Relaxed surfaces of PLiN2 (I-42d)

Miller indices refer to the conventional cell with roughly a = 4.6 Å, c = 7.1 Å. A slab's termination, or an adsorbate's site, needn't be the most stable one. Unless it was free, the lattice is the bulk crystal's, which may come from another functional.

A (110) slab (8 Li, 16 N and 8 P atoms), relaxed in r2SCAN:
32
Lattice="4.8368 0 0 -0.6 4.7994 0 0 0 25.7846" pbc="T T F"
N -0.051 4.061 6.938
Li 1.837 4.776 7.107
N 3.029 1.978 7.583
P 4.468 2.715 7.561
N 0.587 1.934 8.618
Li 4.76 0.1 8.799
P 2.144 2.371 8.897
N 2.331 3.973 9.154
N 2.625 1.57 10.245
Li 4.541 2.364 10.531
P 1.812 4.763 10.49
N 0.242 4.361 10.74
N 2.663 4.354 11.832
Li 2.113 2.362 12.101
P 4.231 4.757 12.086
N 0.205 1.56 12.359
N -0.095 3.96 13.425
P 4.531 2.357 13.698
Li 1.813 4.762 13.684
N 2.963 1.954 13.952
N 0.542 1.961 15.045
P 2.112 2.363 15.294
Li 4.241 4.764 15.254
N 2.325 3.97 15.54
N 2.631 1.574 16.631
P 1.845 4.771 16.888
Li 4.46 2.5 16.985
N 0.287 4.334 17.167
P 4.768 0.316 18.224
N 2.729 4.378 18.202
Li 2.137 2.376 18.678
N 0.249 1.661 18.846

A (101) slab (6 Li, 12 N and 6 P atoms), relaxed in r2SCAN with the first 8 atoms held:
24
Lattice="4.5269 0 0 -2.2634 4.2745 0 0 0 24.7878" pbc="T T F"
N 1.132 3.051 10.87
P 2.263 1.877 11.038
N 1.5 0.509 11.518
P 0 3.415 11.998
N -1.132 2.242 12.165
Li 0 0.679 12.958
N 0.763 3.585 13.438
Li 2.263 2.217 13.918
N 3.41 1.21 7.031
P 4.397 0.057 7.427
N 1.495 2.914 7.692
P 2.289 1.571 8.135
N 1.176 0.368 8.29
Li -0.022 3.065 9.116
N 3.028 1.708 9.582
Li -0.035 0.383 10.238
N 1.109 0.658 14.648
P -0.022 3.778 14.891
N -0.767 2.405 15.371
P 0.05 1.043 15.904
N 1.13 4.149 15.989
Li 2.142 2.564 16.66
N 0.822 1.164 17.273
Li 0.022 4.261 17.645

A (100) slab (10 Li, 20 N and 10 P atoms), relaxed in r2SCAN:
40
Lattice="4.5269 0 0 0 7.2521 0 0 0 25.3772" pbc="T T F"
Li 2.433 6.503 6.422
N 0.627 6.125 6.911
N 3.339 0.785 7.383
Li 0.377 4.477 7.866
P 0.037 7.042 8
P 2.433 1.487 8.445
N 1.017 0.953 8.82
N 3.01 2.7 9.265
N 3.81 6.309 9.293
N 1.099 4.446 9.688
Li 0.024 1.804 10.399
P 2.231 3.597 10.437
P 4.52 5.385 10.411
Li 2.301 6.965 10.479
N 3.369 4.494 11.187
N 1.506 2.646 11.556
N 0.765 6.268 11.57
N 3.395 0.836 11.914
P 2.263 1.736 12.689
Li 0 3.588 12.689
Li 2.263 5.362 12.689
P 0 7.183 12.689
N 1.132 0.836 13.463
N 3.021 2.646 13.821
N 3.762 6.268 13.807
N 1.158 4.494 14.19
P 2.295 3.597 14.94
Li 2.226 6.965 14.898
Li 4.503 1.804 14.978
P 0.007 5.385 14.966
N 3.428 4.446 15.689
N 1.517 2.7 16.112
N 0.717 6.309 16.085
N 3.51 0.953 16.557
P 2.094 1.487 16.933
P 4.49 7.042 17.378
Li 4.15 4.477 17.512
N 1.188 0.785 17.994
N 3.9 6.125 18.466
Li 2.094 6.503 18.955

A (001) slab (12 Li, 24 N and 12 P atoms), relaxed in r2SCAN with the first 16 atoms held:
48
Lattice="6.402 0 0 0 6.402 0 0 0 24.0316" pbc="T T F"
Li 0 0 10.656
P 3.201 0 10.656
P 0 3.201 10.656
Li 3.201 3.201 10.656
N 4.541 0.261 11.563
N 5.062 2.94 11.563
N 1.34 3.462 11.563
N 1.861 6.141 11.563
Li 1.6 1.6 12.469
P 4.801 1.6 12.469
P 1.6 4.801 12.469
Li 4.801 4.801 12.469
N 6.141 1.34 13.376
N 3.462 1.861 13.376
N 2.94 4.541 13.376
N 0.261 5.062 13.376
Li 0.026 3.368 7.025
P 3.148 3.427 6.968
P 0.053 6.176 6.968
Li 3.175 6.235 7.024
N 1.357 0.283 7.893
N 1.845 2.918 7.893
N 4.559 3.453 7.926
N 5.043 6.151 7.926
P 1.6 1.6 8.846
Li 4.801 1.601 8.823
P 4.802 4.802 8.846
Li 1.6 4.801 8.851
N 0.26 1.858 9.749
N 2.941 1.342 9.75
N 6.149 4.548 9.752
N 3.454 5.056 9.753
Li 3.203 6.385 14.184
P 6.4 0.002 14.278
Li 0.02 3.192 14.332
P 3.2 3.201 14.294
N 1.301 0.242 15.216
N 1.875 2.863 15.19
N 4.539 3.507 15.2
N 5.067 6.158 15.198
P 1.909 1.48 16.031
P 4.623 4.86 16.068
Li 4.449 0.777 17.109
N 2.562 1.255 17.381
N 4.273 5.117 17.518
Li 2.518 5.766 17.939
N 1.097 4.286 18.677
N 0.494 3.416 18.942
